Relaxed structures: Fm-3m AgCl(100) on Cmcm Sr2Ta2O7(010)

3 cells of AgCl(100) on 2 of Sr2Ta2O7(010), with [011] along [100]; the film is strained by +1.7% and −2.5% in the plane and +0.6% along its normal. The learned potential PET-MAD placed the film on the substrate, for up to three pairs of terminations. DFT then relaxed up to 6 Å on each side of the interface, with the rest of the substrate held and the rest of the film rigid, and the same atoms of each slab alone.

The interface (24 Ag, 24 Cl, 56 O, 16 Sr and 16 Ta atoms), relaxed in r2SCAN+rVV10:
136
Lattice="3.9549 0 0 0 11.3787 0 0 0 60.48" pbc="T T F"
O 1.979 2.858 6.818
O 1.978 5.657 6.83
O 1.979 8.547 6.818
O 1.978 11.347 6.83
Sr 0 4.257 7.324
Sr 0 9.946 7.324
Ta 1.979 1.418 7.937
Ta 1.979 7.107 7.937
O 0 1.422 8.3
O 0 7.112 8.3
O 1.977 0.03 9.667
O 1.975 2.824 9.659
O 1.977 5.72 9.667
O 1.975 8.513 9.659
Sr 0.005 1.424 10.904
Ta 1.982 4.268 10.891
Sr 0.005 7.113 10.904
Ta 1.982 9.958 10.891
O 0 4.267 11.1
O 0 9.956 11.1
O 1.977 0 12.381
O 1.977 2.845 12.381
O 1.977 5.689 12.381
O 1.977 8.534 12.381
O 0 1.422 13.663
O 0 7.112 13.663
Sr 0 4.267 13.836
Sr 0 9.956 13.836
Ta 1.977 1.422 13.878
Ta 1.977 7.112 13.878
O 1.977 2.893 15.086
O 1.977 5.641 15.086
O 1.977 8.582 15.086
O 1.977 11.331 15.086
O 0 4.267 16.446
O 0 9.956 16.446
Ta 1.977 4.267 16.732
Ta 1.977 9.956 16.732
O 1.977 2.907 18.003
O 1.977 5.627 18.003
O 1.977 8.596 18.003
O 1.977 11.317 18.003
Sr 0 1.422 18.169
Sr 0 7.112 18.169
Sr 1.977 4.267 20.186
Sr 1.977 9.956 20.186
O 0 0.062 20.352
O 0 2.783 20.352
O 0 5.751 20.352
O 0 8.472 20.352
Ta 0 1.422 21.623
Ta 0 7.112 21.623
O 1.977 1.422 21.909
O 1.977 7.112 21.909
O 0 0.048 23.269
O 0 2.796 23.269
O 0 5.737 23.269
O 0 8.486 23.269
Sr 1.977 1.422 24.519
Ta 0 4.267 24.477
Sr 1.977 7.112 24.519
Ta 0 9.956 24.477
O 1.977 4.267 24.692
O 1.977 9.956 24.692
O 0 0 25.974
O 0 2.845 25.974
O 0 5.689 25.974
O 0 8.534 25.974
O 1.977 1.422 27.264
O 1.977 7.112 27.265
Sr 1.978 4.272 27.443
Sr 1.978 9.954 27.443
Ta 0 1.423 27.465
Ta 0 7.112 27.473
O 3.954 2.863 28.702
O 0 5.63 28.664
O 3.954 8.595 28.664
O 3.954 11.361 28.701
O 1.977 4.23 30.047
O 1.977 9.996 30.047
Ta 3.954 4.297 30.372
Ta 3.954 9.929 30.372
Sr 1.977 1.424 31.106
O 3.954 5.708 31.522
O 3.954 8.518 31.522
O 3.954 2.87 31.559
Sr 1.976 7.113 31.624
O 3.954 11.356 31.558
Ag 3.953 3.351 33.926
Ag 3.953 10.876 33.927
Cl 1.976 1.424 34.118
Cl 1.975 5.287 34.142
Cl 1.974 8.94 34.142
Ag 3.952 7.113 34.44
Cl 3.95 3.314 36.831
Cl 3.949 10.911 36.831
Ag 1.971 1.423 36.891
Ag 1.974 5.159 36.932
Ag 1.973 9.064 36.932
Cl 3.953 7.113 37.048
Cl 1.967 1.427 39.684
Ag 3.945 3.323 39.684
Cl 1.967 5.219 39.684
Ag 3.945 7.116 39.684
Cl 1.967 9.012 39.684
Ag 3.945 10.909 39.684
Ag 1.967 1.427 42.452
Cl 3.945 3.323 42.452
Ag 1.967 5.219 42.452
Cl 3.945 7.116 42.452
Ag 1.967 9.012 42.452
Cl 3.945 10.909 42.452
Cl 1.967 1.427 45.219
Ag 3.945 3.323 45.219
Cl 1.967 5.219 45.219
Ag 3.945 7.116 45.219
Cl 1.967 9.012 45.219
Ag 3.945 10.909 45.219
Ag 1.967 1.427 47.986
Cl 3.945 3.323 47.986
Ag 1.967 5.219 47.986
Cl 3.945 7.116 47.986
Ag 1.967 9.012 47.986
Cl 3.945 10.909 47.986
Cl 1.99 1.444 50.715
Cl 1.99 5.236 50.715
Cl 1.99 9.029 50.715
Ag 0.012 3.335 50.849
Ag 0.012 7.128 50.849
Ag 0.012 10.921 50.849
Ag 1.976 1.44 53.42
Ag 1.976 5.232 53.42
Ag 1.976 9.025 53.42
Cl 3.954 3.341 53.636
Cl 3.954 7.134 53.636
Cl 3.954 10.927 53.636

The strained slab of Fm-3m AgCl(100) alone (24 Ag and 24 Cl atoms), relaxed in r2SCAN+rVV10:
48
Lattice="3.9549 0 0 0 11.3787 0 0 0 33.6" pbc="T T F"
Cl 0.884 9.038 6.978
Cl 1.431 1.464 7.071
Cl 1.454 5.227 7.067
Ag 3.332 3.347 7.359
Ag 3.051 7.196 7.403
Ag 3.055 10.89 7.397
Ag 1.979 9.024 9.674
Ag 1.983 1.429 9.827
Ag 1.993 5.237 9.828
Cl 0.012 3.333 9.972
Cl 0.006 7.148 9.974
Cl 3.941 10.897 9.977
Cl 1.959 1.429 12.684
Ag 3.937 3.326 12.684
Cl 1.959 5.222 12.684
Ag 3.937 7.119 12.684
Cl 1.959 9.015 12.684
Ag 3.937 10.912 12.684
Ag 1.959 1.429 15.451
Cl 3.937 3.326 15.451
Ag 1.959 5.222 15.451
Cl 3.937 7.119 15.451
Ag 1.959 9.015 15.451
Cl 3.937 10.912 15.451
Cl 1.959 1.429 18.218
Ag 3.937 3.326 18.218
Cl 1.959 5.222 18.218
Ag 3.937 7.119 18.218
Cl 1.959 9.015 18.218
Ag 3.937 10.912 18.218
Ag 1.959 1.429 20.986
Cl 3.937 3.326 20.986
Ag 1.959 5.222 20.986
Cl 3.937 7.119 20.986
Ag 1.959 9.015 20.986
Cl 3.937 10.912 20.986
Cl 1.982 1.446 23.714
Cl 1.982 5.239 23.714
Cl 1.982 9.032 23.714
Ag 0.004 3.338 23.849
Ag 0.004 7.131 23.849
Ag 0.004 10.924 23.849
Ag 1.968 1.442 26.419
Ag 1.968 5.235 26.419
Ag 1.968 9.028 26.419
Cl 3.946 3.344 26.636
Cl 3.946 7.137 26.636
Cl 3.946 10.93 26.636
